Relaxed structures: amorphous Fe57Co16Ge15B12

A learned potential made each cell by melting and quenching, and DFT then relaxed it at 0 K.

A cell of the glass, with its volume free (12 B, 16 Co, 57 Fe and 15 Ge atoms), relaxed in r2SCAN:
100
Lattice="10.5005 0 0 0 10.5005 0 0 0 10.5005" pbc="T T T"
Co 4.466 7.21 0.048
Fe 6.841 0.042 0.195
Fe 0.552 0.539 0.157
Ge 6.723 8.013 0.244
Fe 6.326 2.669 0.349
B 3.77 5.329 0.289
Co 10.368 7.771 0.301
Fe 8.715 1.684 0.364
Fe 2.015 4.068 0.504
Fe 9.177 9.75 0.845
B 5.003 0.733 0.938
Fe 3.022 0.198 1.247
Co 7.667 4.406 1.175
Fe 10.198 3.413 1.324
B 1.627 2.01 1.453
Fe 3.69 2.427 1.503
Ge 8.753 6.421 1.538
Fe 5.028 4.448 1.705
B 1.441 7.612 1.664
Co 3.334 8.304 1.768
Fe 0.692 5.75 1.998
Fe 5.468 9.358 1.976
Fe 1.017 9.581 2.086
Co 3.25 5.977 2.151
Fe 5.753 6.7 2.236
Co 10.4 1.192 2.422
Fe 8.115 2.46 2.501
Fe 7.802 0.098 2.631
Ge 5.691 1.683 2.761
Fe 1.442 3.54 3.098
Fe 10.005 7.853 3.082
Co 9.331 4.75 3.243
Ge 7.456 8.209 3.218
Fe 6.747 4.088 3.414
Fe 2.196 1.33 3.462
B 9.909 2.816 3.522
Ge 3.47 9.842 3.628
Co 4.184 3.332 3.795
Fe 1.795 7.569 3.82
B 8.92 1.283 4.058
Fe 4.265 7.686 4.15
Co 5.955 9.898 4.293
Ge 2.912 5.334 4.396
Fe 5.317 5.601 4.451
Ge 0.728 9.753 4.492
Fe 0.551 5.56 4.594
Fe 6.969 1.376 4.796
Fe 8.718 9.671 4.769
Fe 0.215 1.523 4.993
Fe 8.509 3.227 5.008
B 0.087 3.594 4.99
Ge 7.955 5.734 5.043
Fe 4.219 1.363 5.099
Fe 2.154 3.083 5.539
Fe 6.464 7.634 5.463
Ge 5.94 3.432 5.725
Ge 0.004 7.504 5.798
Fe 2.122 0.612 6.166
Fe 2.315 8.584 6.182
Ge 4.724 9.319 6.202
Co 8.661 1.062 6.39
B 0.791 4.444 6.37
Co 3.933 4.37 6.416
Fe 1.981 6.149 6.643
Ge 4.507 6.661 6.609
Fe 7.184 9.716 6.821
B 0.231 0.918 6.981
Co 5.831 1.188 6.964
Fe 9.895 9.496 7.022
Fe 10.261 2.892 7.086
Fe 8.4 7.515 7.074
Fe 7.911 3.207 7.24
Ge 3.533 2.308 7.561
Fe 9.924 5.444 7.62
Ge 7.237 5.506 7.879
Fe 3.618 10.34 8.012
Co 1.843 4.022 8.096
Fe 5.75 3.556 8.29
Fe 5.877 7.998 8.332
Co 1.339 10.08 8.282
Fe 0.449 7.614 8.409
Fe 3.173 7.898 8.403
B 6.061 10.149 8.617
Fe 9.646 0.844 8.699
Fe 3.738 5.528 8.701
B 1.626 5.944 8.665
Fe 7.341 1.363 8.763
Fe 8.19 9.146 9.05
Fe 4.957 1.327 9.417
B 10.281 9.421 9.443
Ge 0.273 2.852 9.479
Fe 8.388 3.846 9.511
Fe 8.51 6.688 9.552
Fe 2.49 1.55 9.741
Co 4.048 3.531 9.873
Fe 0.022 5.31 10.053
Fe 5.984 5.305 10.075
Fe 4.562 9.513 10.111
Fe 1.993 8.97 10.27
Co 2.12 6.57 10.499

A cell of the glass, with its volume free (12 B, 16 Co, 57 Fe and 15 Ge atoms), relaxed in r2SCAN:
100
Lattice="10.4698 0 0 0 10.4698 0 0 0 10.4698" pbc="T T T"
Fe 8.975 9.928 0.17
B 7.158 1.417 0.297
Co 4.059 3.403 0.353
Co 2.655 1.449 0.652
Fe 1.01 3.155 0.856
Fe 6.213 7.504 0.927
B 2.021 9.914 0.955
Fe 6.719 9.915 1.025
Fe 5.9 5.079 1.126
Co 0.276 0.58 1.18
Co 8.163 5.81 1.318
B 4.196 7.958 1.252
Ge 9.114 3.628 1.53
B 2.623 7.005 1.484
Fe 4.14 10.071 1.457
Co 2.545 5.004 1.556
Fe 0.607 8.352 1.631
Co 6.208 2.774 1.656
Fe 0.117 5.825 1.758
Co 8.329 1.321 1.948
Ge 8.428 8.124 1.933
B 4.3 4.252 2.119
Fe 3.93 2.193 2.548
Co 2.799 8.611 2.611
Fe 4.41 6.329 2.825
Fe 2.011 0.593 2.91
Ge 5.889 0.686 2.999
Fe 5.656 8.564 2.959
Fe 10.329 2.125 3.077
B 5.676 4.346 3.178
Ge 1.347 4.008 3.252
Fe 6.857 6.317 3.272
Fe 10.092 10.173 3.332
Fe 7.752 3.987 3.436
Co 7.805 9.859 3.384
Fe 1.735 6.546 3.501
B 1.153 8.621 3.84
Fe 9.735 7.811 3.896
Fe 3.65 4.145 4.111
Fe 8.18 1.531 4.375
Co 5.78 2.589 4.408
Ge 4.001 8.858 4.581
Ge 10.109 5.679 4.692
Fe 1.972 2.303 4.817
Ge 7.524 8.16 4.953
Ge 4.044 1.088 5.126
Fe 2.069 9.999 5.073
Fe 9.986 3.35 5.221
Fe 5.69 5.012 5.213
B 0.173 9.201 5.256
Fe 0.155 0.897 5.386
Ge 3.509 6.245 5.397
Fe 6.118 10.212 5.393
Co 1.636 4.848 5.494
Co 7.923 5.877 5.544
Co 5.516 7.407 5.566
Ge 7.538 3.475 5.809
Fe 1.429 7.508 5.843
Fe 8.705 10.032 5.924
Fe 9.567 7.716 6.309
B 9.055 1.793 6.408
Fe 5.021 2.77 6.731
Fe 7.09 1.316 6.979
Ge 2.626 3.474 6.987
B 6.652 6.577 7.001
Fe 3.636 8.959 6.996
Fe 2.502 0.893 7.066
Fe 0.491 2.287 7.34
Co 0.696 9.644 7.317
Fe 6.471 8.862 7.504
Fe 6.624 4.638 7.633
Fe 0.378 4.788 7.588
Fe 2.486 5.97 7.683
Fe 4.957 0.431 7.897
Ge 8.732 6.056 7.897
Fe 4.779 6.827 7.864
Fe 8.816 3.326 7.952
Fe 9.357 0.566 8.092
Fe 0.446 7.178 8.284
Fe 8.836 8.737 8.361
Ge 4.566 4.569 8.804
Fe 3.467 2.21 8.88
Fe 7.091 0.208 9.12
Fe 6.195 2.589 9.077
Ge 2.798 7.928 9.068
B 0.225 3.211 9.167
Fe 6.792 6.761 9.2
Fe 2.99 10.265 9.352
Fe 0.918 1.205 9.451
Fe 2.056 4.303 9.491
Co 5.046 8.913 9.701
B 7.198 8.701 9.755
Fe 0.695 9.177 9.759
Ge 7.532 4.393 9.913
Fe 9.955 4.959 9.924
Fe 9.064 2.102 10.045
Fe 9.21 7.338 10.254
Fe 4.021 6.318 10.437
Co 1.338 6.521 10.369
Fe 5.08 1.094 10.456

A cell of the glass, with its volume free (12 B, 16 Co, 57 Fe and 15 Ge atoms), relaxed in r2SCAN:
100
Lattice="10.4528 0 0 0 10.4528 0 0 0 10.4528" pbc="T T T"
Fe 8.162 6.355 0.1
Fe 1.899 8.282 0.108
Fe 0.113 10.286 0.112
Co 10.34 4.101 0.182
Co 5.164 1.289 0.461
Ge 1.098 1.925 0.75
Co 5.808 9.366 0.723
Fe 8.144 0.295 0.87
Fe 10.43 6.327 1.059
Fe 6.32 5.115 1.173
Co 2.173 4.251 1.303
Ge 9.581 8.544 1.373
Fe 6.97 2.707 1.622
Fe 9.405 2.266 1.738
Fe 4.635 3.437 1.769
Fe 3.822 8.382 1.754
Ge 8.663 4.635 1.932
Ge 2.175 6.597 1.932
B 4.377 0.009 1.952
B 6.307 0.354 2.013
Co 3.062 1.587 1.999
Fe 1.722 9.839 2.189
Ge 6.171 7.309 2.338
Fe 4.236 5.661 2.707
Co 8.54 6.876 2.807
Fe 7.73 9.211 2.825
Co 9.814 10.45 2.906
Fe 0.463 4.851 2.957
Fe 5.174 1.581 3.199
Co 0.526 7.893 3.222
Fe 7.634 1.253 3.405
Fe 1.069 1.568 3.397
Fe 5.421 9.329 3.443
Ge 2.631 3.458 3.514
B 6.404 3.121 3.636
Fe 6.682 5.138 3.575
B 9.563 1.933 3.741
Fe 2.935 7.995 4.011
Fe 3.378 10.409 3.996
Fe 8.427 3.578 4.186
Co 4.692 3.984 4.551
Fe 1.106 9.85 4.631
Ge 9.915 6.231 4.683
Fe 4.893 6.702 4.719
Fe 2.383 5.602 4.793
Fe 9.321 8.857 4.928
Fe 0.301 3.532 4.971
Fe 7.348 7.348 5.013
Ge 6.932 10.203 5.124
Fe 9.201 0.882 5.429
Ge 4.391 1.77 5.406
Fe 6.771 2.505 5.658
Co 1.156 7.616 5.66
Co 4.85 9.017 5.826
Fe 6.304 5.215 5.97
B 2.697 8.978 5.975
Ge 0.981 1.465 6.093
Fe 2.568 3.446 6.099
Fe 8.639 4.978 6.243
B 4.099 5.178 6.158
Co 2.946 0.411 6.439
Co 3.486 7.169 6.631
B 5.839 7.284 6.597
Fe 0.744 5.295 6.752
Fe 9.508 7.401 6.944
Fe 7.509 8.913 7.048
Fe 0.775 9.594 6.987
Fe 4.864 3.428 7.222
Fe 5.51 0.437 7.251
Fe 9.753 2.837 7.266
Ge 7.84 1.365 7.491
Co 2.87 5.089 7.824
Fe 7.252 3.917 7.859
Co 5.17 5.737 8.034
Fe 7.392 6.579 7.976
Fe 1.429 7.397 8.032
Fe 5.404 8.41 8.3
Fe 3.114 9.352 8.26
Ge 3.771 1.476 8.441
Fe 9.336 9.992 8.42
Fe 1.242 1.006 8.645
Ge 1.222 3.501 8.586
Ge 9.566 5.363 8.63
B 1.059 9.36 8.996
Co 6.843 0.218 9.203
Fe 3.508 7.05 9.213
Fe 9.955 7.844 9.429
B 4.891 10.217 9.444
B 6.439 5.236 9.536
Fe 9.238 1.801 9.636
Fe 5.599 3.316 9.711
Ge 7.611 8.563 9.654
Fe 1.614 5.674 9.84
B 7.139 1.949 10.138
Fe 3.09 2.91 10.117
Fe 8.022 3.862 10.098
B 4.113 8.75 10.128
Fe 5.71 7.057 10.289
Fe 2.878 0.12 10.446
Fe 4.135 5.076 10.36

A cell of the glass, with its volume free (12 B, 16 Co, 57 Fe and 15 Ge atoms), relaxed in r2SCAN:
100
Lattice="10.4833 0 0 0 10.4833 0 0 0 10.4833" pbc="T T T"
Ge 3.71 1.484 0.169
Fe 3.689 7.443 0.249
Fe 6.363 7.535 0.223
Co 4.432 9.743 0.316
B 0.524 0.733 0.404
Co 1.874 3.046 0.416
Fe 8.61 6.365 0.512
Fe 4.561 3.677 0.56
Ge 6.692 10.073 0.569
Fe 7.427 2.341 0.743
Ge 6.706 4.809 0.824
Fe 2.295 5.475 0.796
Fe 8.948 0.467 1.029
B 10.477 5.89 1.385
Co 9.056 4.025 1.542
Fe 2.15 0.591 1.553
B 9.913 7.543 1.658
Fe 0.238 9.472 1.675
Fe 0.187 2.264 2.008
Fe 8.051 8.42 2.003
Ge 2.98 8.927 2.039
Ge 4.192 6.083 2.352
Fe 1.388 7.136 2.43
Fe 5.5 8.404 2.438
Ge 5.439 2.339 2.542
Co 0.915 4.517 2.512
Fe 3.134 3.538 2.579
Fe 6.636 6.135 2.754
Co 6.859 0.14 2.855
B 8.862 10.052 2.953
Fe 9.131 6.06 3.082
Fe 7.382 3.794 3.195
Fe 4.214 0.186 3.361
Fe 8.655 1.663 3.449
Ge 2.042 1.502 3.664
Fe 10.013 8.298 3.782
Fe 1.607 9.64 3.936
B 10.124 10.369 4.005
Fe 9.676 3.781 4.071
Ge 7.669 7.687 4.34
Fe 3.135 5.298 4.39
Ge 0.741 6.079 4.399
Fe 3.428 7.957 4.363
Fe 5.894 9.368 4.622
Co 6.446 1.673 4.681
Fe 4.019 2.467 4.664
Fe 5.508 4.322 4.726
Fe 1.476 3.513 4.755
Co 5.452 6.844 4.905
Co 7.808 5.379 5.112
Co 0.208 1.34 5.169
Fe 8.304 10.093 5.2
B 2.352 9.189 5.74
Fe 7.925 3.103 5.841
Ge 4.806 0.453 5.974
B 10.051 2.985 5.961
Fe 0.188 9.573 6.037
Fe 2.524 0.897 6.112
Fe 9.34 7.282 6.14
Fe 10.269 4.981 6.213
B 1.895 5.075 6.189
Fe 1.661 7.256 6.299
Co 3.466 3.817 6.503
Fe 3.783 6.167 6.645
Ge 6.466 8.275 6.763
Co 4.092 8.63 6.768
Ge 6.167 5.277 6.933
Co 6.93 0.567 7.032
Fe 5.44 2.636 6.998
Fe 1.323 2.794 7.068
B 8.464 5.411 7.12
Fe 9.343 1.262 7.194
B 0.805 0.691 7.263
Fe 8.505 9.206 7.621
Fe 2.084 9.57 7.719
Fe 9.745 3.618 7.971
Fe 1.589 5.065 8.229
Ge 0.205 8.209 8.151
Fe 4.005 0.387 8.343
Ge 7.603 2.564 8.381
Fe 9.83 6.14 8.494
Fe 7.515 6.809 8.549
Co 5.103 7.079 8.53
Fe 3.405 2.95 8.686
Fe 2.491 7.29 8.67
Co 6.032 9.326 8.842
Fe 1.666 1.3 9.049
Fe 5.804 4.083 9.03
B 3.939 8.835 8.965
B 1.043 3.245 9.067
Fe 10.301 10.311 9.167
Co 8.021 0.436 9.259
Ge 3.782 5.327 9.348
Fe 5.76 1.448 9.459
Fe 8.239 4.564 9.522
Co 9.84 2.278 10.033
Fe 8.683 8.599 10.064
Fe 2.07 9.541 10.137
Fe 0.126 4.631 10.284
Fe 0.707 7.296 10.43
